Relaxed structures from a DFT study of Ga on Al's site at the threading edge (a-type) dislocation in AlN (P63mc)

They can include metastable forms and reference structures, such as a clean host or a free molecule. Learned potentials proposed many of the starting structures, and made any amorphous part.

The defect in the dipole's cell (Al339GaN340, charge +2, net moment 2 μB), relaxed in r2SCAN:
680
Lattice="26.4386 0 -0.0002 1.6211 26.9622 -0.0001 0 0 9.9566" pbc="T T T"
Al 9.001 9.063 0.027
Al 21.091 19.134 0.022
Al 18.098 19.373 0.01
Al 16.841 22.164 0.001
Ga 19.89 22.084 0.136
N 22.24 16.188 1.843
N 23.617 18.948 1.846
N 22.155 0.145 1.902
N 18.886 0.201 1.903
N 25.451 0.233 1.901
N 2.341 0.405 1.898
N 15.559 0.393 1.899
N 5.665 0.582 1.9
N 12.244 0.581 1.9
N 8.957 0.667 1.902
N 20.547 2.822 1.896
N 23.78 2.819 1.896
N 0.612 2.914 1.898
N 17.298 2.914 1.899
N 3.929 3.083 1.9
N 13.993 3.098 1.9
N 7.29 3.296 1.904
N 10.64 3.308 1.904
N 18.992 5.526 1.893
N 22.173 5.474 1.891
N 25.362 5.504 1.893
N 2.149 5.622 1.899
N 15.783 5.655 1.901
N 5.444 5.836 1.912
N 12.497 5.877 1.912
N 8.988 6.256 1.938
N 20.657 8.188 1.882
N 23.726 8.168 1.881
N 26.789 8.248 1.881
N 17.611 8.302 1.883
N 3.362 8.431 1.878
N 14.624 8.492 1.878
N 6.247 8.72 1.857
N 11.756 8.77 1.855
N 8.999 9.064 1.851
N 22.205 10.871 1.873
N 25.198 10.907 1.873
N 19.225 10.972 1.877
N 1.711 11.085 1.876
N 16.292 11.178 1.88
N 4.615 11.342 1.873
N 13.387 11.401 1.873
N 7.503 11.613 1.862
N 10.493 11.633 1.862
N 20.743 13.618 1.868
N 23.698 13.557 1.863
N 26.62 13.736 1.87
N 17.847 13.874 1.881
N 3.083 13.995 1.875
N 14.926 14.07 1.877
N 6.005 14.223 1.871
N 8.999 14.311 1.871
N 11.996 14.255 1.872
N 25.118 16.357 1.861
N 19.399 16.567 1.885
N 1.554 16.652 1.876
N 16.463 16.747 1.881
N 4.49 16.863 1.875
N 13.511 16.908 1.878
N 7.486 16.977 1.875
N 10.508 16.991 1.876
N 21.059 19.223 1.888
N 26.38 19.294 1.873
N 18.088 19.405 1.884
N 2.885 19.494 1.878
N 5.913 19.621 1.88
N 15.097 19.556 1.884
N 8.982 19.675 1.881
N 12.053 19.652 1.882
N 24.028 21.762 1.912
N 27.367 22.023 1.898
N 16.864 22.146 1.894
N 4.167 22.198 1.891
N 7.364 22.304 1.889
N 10.538 22.331 1.889
N 13.7 22.277 1.891
N 22.118 24.417 1.916
N 25.476 24.498 1.908
N 2.387 24.698 1.898
N 18.732 24.671 1.901
N 15.432 24.844 1.898
N 5.687 24.867 1.895
N 8.944 24.965 1.895
N 12.18 24.958 1.896
N 20.019 21.98 1.97
Al 22.651 20.464 2.438
Al 18.911 2.017 2.476
Al 22.162 1.96 2.476
Al 25.431 2.035 2.477
Al 2.298 2.194 2.479
Al 15.612 2.191 2.478
Al 5.633 2.378 2.481
Al 12.286 2.383 2.479
Al 8.964 2.475 2.481
Al 20.573 4.623 2.477
Al 23.771 4.619 2.477
Al 0.555 4.706 2.48
Al 17.366 4.715 2.479
Al 3.824 4.865 2.488
Al 14.107 4.886 2.486
Al 7.169 5.069 2.518
Al 10.754 5.093 2.509
Al 19.101 7.324 2.479
Al 22.186 7.27 2.478
Al 25.281 7.299 2.479
Al 1.917 7.412 2.483
Al 16.05 7.451 2.483
Al 4.922 7.601 2.49
Al 13.07 7.642 2.488
Al 7.757 7.901 2.511
Al 10.263 7.933 2.515
Al 20.689 9.979 2.478
Al 23.711 9.956 2.477
Al 26.723 10.04 2.478
Al 17.699 10.1 2.48
Al 3.244 10.231 2.48
Al 14.763 10.299 2.48
Al 6.146 10.508 2.482
Al 11.864 10.553 2.482
Al 9.003 10.776 2.492
Al 22.207 12.646 2.475
Al 25.204 12.683 2.475
Al 19.231 12.757 2.478
Al 1.705 12.879 2.475
Al 16.323 12.983 2.477
Al 4.61 13.137 2.476
Al 13.406 13.193 2.478
Al 7.521 13.371 2.482
Al 10.485 13.388 2.482
Al 23.72 15.308 2.474
Al 20.728 15.381 2.478
Al 26.636 15.516 2.473
Al 17.867 15.677 2.479
Al 3.086 15.79 2.475
Al 14.938 15.863 2.478
Al 6.016 16 2.478
Al 11.987 16.031 2.479
Al 8.999 16.084 2.479
Al 22.247 17.898 2.46
Al 25.091 18.118 2.468
Al 1.48 18.446 2.476
Al 19.512 18.383 2.477
Al 16.543 18.536 2.479
Al 4.435 18.648 2.476
Al 13.545 18.692 2.477
Al 7.46 18.758 2.476
Al 10.51 18.772 2.476
Al 25.833 21.024 2.46
Al 18.399 21.17 2.466
Al 2.613 21.264 2.468
Al 15.237 21.339 2.472
Al 5.797 21.402 2.472
Al 12.1 21.437 2.474
Al 8.957 21.459 2.473
Al 23.837 23.577 2.473
Al 20.365 23.726 2.471
Al 27.213 23.804 2.473
Al 17.028 23.935 2.468
Al 4.079 23.981 2.473
Al 7.335 24.091 2.474
Al 10.556 24.12 2.474
Al 13.773 24.066 2.474
Al 22.138 26.263 2.474
Al 25.444 26.313 2.475
Al 2.335 26.489 2.476
Al 18.801 26.463 2.473
Al 15.483 26.642 2.474
Al 5.656 26.658 2.475
Al 8.944 26.761 2.476
Al 12.202 26.756 2.475
N 9.005 10.736 4.34
N 23.723 15.29 4.348
N 22.228 17.858 4.326
N 25.078 18.101 4.338
N 18.907 2.031 4.389
N 22.161 1.976 4.388
N 25.433 2.06 4.387
N 2.304 2.227 4.388
N 15.608 2.214 4.389
N 5.645 2.413 4.394
N 12.28 2.413 4.394
N 8.966 2.502 4.396
N 20.573 4.633 4.381
N 23.771 4.632 4.381
N 0.556 4.726 4.383
N 17.366 4.727 4.384
N 3.83 4.893 4.391
N 14.105 4.907 4.392
N 7.211 5.119 4.404
N 10.73 5.131 4.401
N 19.105 7.32 4.372
N 22.186 7.27 4.372
N 25.277 7.3 4.371
N 1.906 7.407 4.37
N 16.065 7.439 4.371
N 4.895 7.582 4.367
N 13.103 7.617 4.366
N 7.725 7.829 4.359
N 10.294 7.85 4.359
N 23.713 9.949 4.365
N 20.685 9.969 4.366
N 26.73 10.027 4.365
N 17.692 10.082 4.368
N 3.252 10.209 4.367
N 14.759 10.274 4.369
N 6.153 10.475 4.361
N 11.862 10.517 4.36
N 22.203 12.634 4.36
N 19.214 12.737 4.364
N 25.215 12.668 4.359
N 1.722 12.858 4.363
N 16.31 12.961 4.369
N 4.628 13.111 4.364
N 13.393 13.168 4.365
N 7.532 13.344 4.356
N 10.479 13.362 4.356
N 20.71 15.356 4.355
N 26.647 15.499 4.357
N 17.86 15.659 4.372
N 3.098 15.769 4.365
N 14.93 15.844 4.369
N 6.026 15.983 4.362
N 11.981 16.014 4.364
N 9.001 16.069 4.362
N 1.468 18.428 4.367
N 19.508 18.365 4.375
N 16.55 18.527 4.374
N 4.431 18.638 4.369
N 13.548 18.684 4.372
N 7.46 18.753 4.369
N 10.51 18.767 4.37
N 22.589 20.546 4.383
N 25.796 21.034 4.394
N 18.394 21.172 4.376
N 2.596 21.272 4.385
N 15.248 21.342 4.381
N 5.791 21.411 4.379
N 12.106 21.443 4.378
N 8.957 21.467 4.377
N 23.826 23.599 4.403
N 20.366 23.755 4.39
N 27.205 23.828 4.39
N 4.077 24.005 4.386
N 17.035 23.951 4.389
N 7.337 24.111 4.383
N 10.56 24.137 4.383
N 13.779 24.082 4.385
N 22.132 26.275 4.397
N 25.443 26.337 4.392
N 2.338 26.52 4.388
N 18.8 26.484 4.39
N 5.662 26.689 4.388
N 15.482 26.666 4.389
N 8.948 26.787 4.388
N 12.204 26.779 4.388
Al 5.426 5.844 4.943
Al 12.518 5.882 4.939
Al 8.992 6.292 4.859
Al 9.001 9.011 4.943
Al 23.574 18.918 4.94
Al 18.887 0.231 4.963
Al 22.163 0.173 4.964
Al 25.459 0.264 4.964
Al 2.345 0.434 4.965
Al 15.553 0.422 4.964
Al 5.667 0.604 4.964
Al 12.24 0.602 4.963
Al 8.956 0.681 4.963
Al 20.55 2.842 4.964
Al 23.784 2.842 4.963
Al 0.612 2.939 4.963
Al 17.3 2.937 4.963
Al 3.927 3.107 4.963
Al 13.994 3.119 4.962
Al 7.29 3.317 4.958
Al 10.639 3.326 4.957
Al 19 5.535 4.962
Al 22.175 5.486 4.962
Al 25.357 5.518 4.962
Al 2.135 5.634 4.959
Al 15.8 5.664 4.958
Al 20.66 8.186 4.964
Al 23.725 8.168 4.964
Al 26.781 8.245 4.965
Al 17.623 8.294 4.965
Al 3.342 8.421 4.967
Al 14.647 8.478 4.966
Al 6.231 8.697 4.96
Al 11.773 8.741 4.958
Al 22.204 10.861 4.966
Al 25.202 10.896 4.966
Al 19.22 10.956 4.967
Al 1.717 11.071 4.965
Al 16.289 11.159 4.965
Al 4.621 11.326 4.965
Al 13.384 11.382 4.966
Al 7.512 11.591 4.969
Al 10.487 11.609 4.969
Al 23.704 13.539 4.966
Al 20.733 13.595 4.968
Al 26.634 13.718 4.964
Al 17.836 13.849 4.965
Al 3.098 13.975 4.964
Al 14.913 14.048 4.967
Al 6.019 14.206 4.966
Al 11.984 14.238 4.967
Al 9 14.299 4.966
Al 22.235 16.163 4.964
Al 25.122 16.336 4.963
Al 19.396 16.534 4.963
Al 1.564 16.63 4.965
Al 16.455 16.724 4.97
Al 4.499 16.847 4.967
Al 13.501 16.891 4.969
Al 7.488 16.968 4.967
Al 10.503 16.982 4.967
Al 21.098 19.16 4.955
Al 26.35 19.269 4.968
Al 18.098 19.379 4.977
Al 2.871 19.482 4.97
Al 15.096 19.543 4.972
Al 5.908 19.618 4.968
Al 12.05 19.648 4.968
Al 8.979 19.674 4.967
Al 24.024 21.775 4.957
Al 27.361 22.037 4.965
Al 19.906 22.071 4.959
Al 4.163 22.211 4.967
Al 16.846 22.162 4.97
Al 7.362 22.314 4.966
Al 10.536 22.339 4.966
Al 13.696 22.284 4.967
Al 22.139 24.452 4.966
Al 25.488 24.531 4.967
Al 2.391 24.727 4.967
Al 18.715 24.706 4.964
Al 5.688 24.89 4.966
Al 15.423 24.868 4.966
Al 8.944 24.981 4.965
Al 12.176 24.973 4.965
N 6.238 8.722 6.842
N 11.765 8.772 6.838
N 8.999 9.069 6.8
N 7.502 11.614 6.843
N 10.494 11.633 6.842
N 20.744 13.621 6.846
N 23.696 13.56 6.841
N 26.619 13.736 6.849
N 6.004 14.224 6.849
N 8.999 14.312 6.848
N 22.234 16.202 6.822
N 25.116 16.354 6.838
N 23.606 18.933 6.803
N 19.927 22.012 6.8
N 22.156 0.142 6.88
N 18.887 0.192 6.881
N 25.452 0.233 6.879
N 2.342 0.404 6.877
N 15.564 0.381 6.878
N 5.665 0.581 6.878
N 12.245 0.579 6.879
N 8.957 0.666 6.88
N 20.546 2.819 6.874
N 23.78 2.818 6.875
N 0.612 2.914 6.876
N 17.299 2.91 6.877
N 3.929 3.083 6.879
N 13.994 3.093 6.88
N 7.29 3.293 6.884
N 10.64 3.306 6.884
N 18.992 5.525 6.872
N 22.173 5.473 6.869
N 25.361 5.504 6.871
N 2.149 5.622 6.877
N 15.784 5.654 6.878
N 5.446 5.837 6.887
N 12.494 5.877 6.887
N 9.003 6.266 6.901
N 20.657 8.188 6.861
N 23.726 8.168 6.861
N 26.787 8.248 6.862
N 17.614 8.302 6.864
N 3.357 8.431 6.863
N 14.629 8.492 6.864
N 22.205 10.872 6.852
N 25.196 10.908 6.851
N 19.226 10.973 6.855
N 1.71 11.085 6.855
N 16.294 11.18 6.859
N 4.614 11.344 6.853
N 13.389 11.401 6.853
N 17.85 13.879 6.86
N 3.081 13.996 6.854
N 14.927 14.07 6.856
N 11.996 14.255 6.85
N 19.408 16.582 6.863
N 1.551 16.652 6.854
N 16.464 16.747 6.858
N 4.489 16.863 6.853
N 13.512 16.907 6.856
N 7.485 16.977 6.853
N 10.508 16.991 6.854
N 21.064 19.332 6.859
N 26.367 19.294 6.851
N 18.086 19.402 6.856
N 2.88 19.494 6.856
N 5.911 19.621 6.858
N 15.097 19.555 6.862
N 8.981 19.675 6.859
N 12.053 19.652 6.86
N 24.044 21.762 6.882
N 27.373 22.024 6.872
N 16.852 22.146 6.867
N 4.168 22.198 6.869
N 7.364 22.303 6.867
N 10.537 22.331 6.867
N 13.697 22.277 6.868
N 22.123 24.404 6.89
N 25.479 24.497 6.885
N 18.742 24.634 6.876
N 2.389 24.699 6.876
N 15.432 24.842 6.876
N 5.687 24.867 6.873
N 8.944 24.964 6.873
N 12.179 24.957 6.874
Al 7.767 7.89 7.414
Al 10.253 7.916 7.413
Al 25.088 18.108 7.45
Al 25.85 21.031 7.444
Al 18.354 21.157 7.444
Al 2.616 21.265 7.447
Al 5.797 21.402 7.45
Al 18.911 2.013 7.454
Al 22.162 1.959 7.454
Al 25.431 2.035 7.455
Al 2.298 2.194 7.456
Al 15.614 2.186 7.455
Al 5.633 2.376 7.457
Al 12.286 2.382 7.456
Al 8.965 2.473 7.458
Al 20.573 4.622 7.455
Al 23.771 4.619 7.455
Al 0.555 4.706 7.457
Al 17.366 4.713 7.456
Al 3.824 4.865 7.461
Al 14.106 4.885 7.458
Al 7.163 5.066 7.484
Al 10.752 5.092 7.474
Al 19.102 7.323 7.458
Al 22.186 7.27 7.457
Al 25.28 7.299 7.458
Al 1.916 7.411 7.46
Al 16.051 7.449 7.46
Al 4.925 7.6 7.456
Al 13.066 7.64 7.452
Al 20.689 9.979 7.456
Al 23.711 9.956 7.455
Al 26.722 10.04 7.456
Al 17.7 10.101 7.458
Al 3.243 10.231 7.456
Al 14.764 10.299 7.456
Al 6.146 10.507 7.452
Al 11.864 10.551 7.452
Al 9.003 10.766 7.454
Al 22.207 12.647 7.454
Al 25.202 12.685 7.453
Al 19.232 12.758 7.457
Al 1.704 12.879 7.453
Al 16.325 12.985 7.455
Al 4.61 13.137 7.453
Al 13.406 13.193 7.455
Al 7.521 13.371 7.457
Al 10.485 13.388 7.457
Al 23.716 15.311 7.452
Al 20.728 15.381 7.458
Al 26.635 15.514 7.452
Al 17.871 15.682 7.456
Al 3.085 15.791 7.453
Al 14.938 15.862 7.456
Al 6.016 16.001 7.455
Al 11.988 16.031 7.456
Al 8.999 16.084 7.456
Al 22.242 17.903 7.454
Al 1.476 18.445 7.454
Al 19.507 18.391 7.46
Al 16.539 18.531 7.458
Al 4.433 18.648 7.454
Al 13.544 18.691 7.455
Al 7.459 18.758 7.454
Al 10.509 18.772 7.454
Al 22.741 20.459 7.453
Al 15.227 21.337 7.451
Al 12.097 21.437 7.452
Al 8.956 21.459 7.451
Al 23.849 23.577 7.454
Al 20.389 23.729 7.454
Al 27.216 23.805 7.451
Al 17.019 23.93 7.452
Al 4.08 23.981 7.451
Al 7.335 24.091 7.452
Al 10.555 24.12 7.452
Al 13.771 24.066 7.452
Al 22.142 26.26 7.453
Al 25.446 26.313 7.453
Al 2.336 26.489 7.454
Al 18.808 26.453 7.452
Al 15.482 26.639 7.453
Al 5.656 26.658 7.453
Al 8.944 26.76 7.454
Al 12.202 26.755 7.453
N 25.283 7.301 9.35
N 1.926 7.407 9.349
N 16.043 7.439 9.35
N 4.951 7.581 9.342
N 13.041 7.615 9.341
N 7.793 7.814 9.304
N 10.228 7.835 9.301
N 23.714 9.949 9.343
N 20.684 9.969 9.344
N 26.734 10.026 9.343
N 17.687 10.081 9.346
N 3.262 10.208 9.345
N 14.749 10.273 9.347
N 6.164 10.48 9.337
N 11.851 10.523 9.336
N 9.006 10.742 9.316
N 22.203 12.634 9.338
N 19.213 12.736 9.342
N 25.216 12.668 9.336
N 1.724 12.856 9.342
N 16.308 12.959 9.347
N 4.631 13.112 9.342
N 13.39 13.169 9.343
N 7.533 13.351 9.332
N 10.478 13.37 9.332
N 23.723 15.289 9.324
N 20.709 15.354 9.333
N 26.647 15.498 9.336
N 17.859 15.658 9.347
N 3.098 15.769 9.343
N 14.929 15.844 9.347
N 6.026 15.985 9.34
N 11.981 16.017 9.342
N 9.001 16.073 9.34
N 22.228 17.858 9.299
N 25.077 18.1 9.316
N 1.469 18.428 9.343
N 19.508 18.362 9.346
N 4.431 18.639 9.347
N 13.548 18.685 9.35
N 7.46 18.755 9.347
N 10.51 18.768 9.348
N 18.371 21.161 9.343
N 18.907 2.031 9.366
N 22.161 1.976 9.365
N 25.434 2.061 9.365
N 2.305 2.229 9.366
N 15.608 2.216 9.365
N 5.647 2.417 9.372
N 12.279 2.416 9.371
N 8.967 2.504 9.373
N 20.572 4.634 9.359
N 23.772 4.633 9.359
N 0.558 4.728 9.361
N 17.364 4.729 9.362
N 3.835 4.897 9.368
N 14.101 4.911 9.367
N 7.222 5.127 9.379
N 10.721 5.137 9.378
N 19.098 7.32 9.351
N 22.186 7.271 9.35
N 16.55 18.525 9.353
N 22.652 20.527 9.367
N 25.81 21.037 9.374
N 2.599 21.272 9.363
N 15.246 21.343 9.359
N 5.792 21.412 9.358
N 12.105 21.444 9.357
N 8.957 21.468 9.356
N 23.833 23.597 9.381
N 20.377 23.769 9.356
N 27.208 23.829 9.368
N 4.078 24.005 9.364
N 17.034 23.951 9.368
N 7.337 24.112 9.362
N 10.56 24.138 9.361
N 13.779 24.083 9.363
N 22.134 26.274 9.373
N 25.444 26.337 9.37
N 2.338 26.521 9.366
N 18.8 26.485 9.362
N 5.662 26.691 9.366
N 15.482 26.667 9.367
N 8.948 26.788 9.366
N 12.204 26.78 9.367
Al 18.888 0.231 9.943
Al 22.164 0.174 9.943
Al 25.459 0.265 9.943
Al 2.345 0.436 9.944
Al 15.552 0.425 9.944
Al 5.667 0.606 9.943
Al 12.239 0.604 9.942
Al 8.956 0.682 9.942
Al 20.55 2.842 9.942
Al 23.784 2.842 9.942
Al 0.613 2.94 9.942
Al 17.3 2.938 9.941
Al 3.927 3.108 9.942
Al 13.994 3.119 9.94
Al 7.291 3.314 9.938
Al 10.639 3.323 9.936
Al 18.999 5.535 9.94
Al 22.175 5.486 9.941
Al 25.358 5.518 9.94
Al 2.137 5.633 9.94
Al 15.798 5.662 9.938
Al 5.428 5.832 9.934
Al 12.516 5.866 9.93
Al 8.985 6.235 9.865
Al 20.657 8.186 9.943
Al 23.727 8.167 9.942
Al 26.79 8.245 9.943
Al 17.612 8.294 9.943
Al 3.362 8.424 9.945
Al 14.625 8.481 9.944
Al 6.252 8.726 9.95
Al 11.75 8.773 9.949
Al 22.204 10.86 9.944
Al 25.204 10.895 9.944
Al 19.217 10.955 9.945
Al 1.721 11.069 9.943
Al 16.284 11.157 9.944
Al 4.625 11.329 9.944
Al 13.38 11.386 9.945
Al 7.513 11.607 9.947
Al 10.486 11.626 9.947
Al 23.705 13.538 9.945
Al 20.732 13.593 9.948
Al 26.635 13.716 9.943
Al 17.834 13.847 9.943
Al 3.1 13.975 9.942
Al 14.912 14.048 9.946
Al 6.019 14.21 9.944
Al 11.984 14.242 9.946
Al 9 14.306 9.945
Al 22.235 16.161 9.945
Al 25.122 16.335 9.944
Al 19.394 16.529 9.946
Al 1.565 16.629 9.943
Al 4.498 16.848 9.945
Al 13.501 16.892 9.948
Al 7.488 16.97 9.945
Al 10.504 16.984 9.945
Al 23.578 18.915 9.945
Al 26.352 19.269 9.95
Al 2.871 19.482 9.949
Al 5.908 19.619 9.947
Al 12.05 19.648 9.947
Al 8.979 19.675 9.946
Al 27.366 22.038 9.949
Al 4.164 22.212 9.946
Al 7.362 22.315 9.945
Al 10.536 22.34 9.945
Al 13.695 22.285 9.948
Al 25.49 24.531 9.947
Al 2.392 24.728 9.946
Al 5.689 24.891 9.944
Al 15.422 24.87 9.947
Al 8.944 24.981 9.943
Al 12.176 24.974 9.944
Al 16.454 16.722 9.95
Al 15.096 19.543 9.952
Al 24.037 21.771 9.952
Al 22.147 24.452 9.955
Al 18.71 24.713 9.954
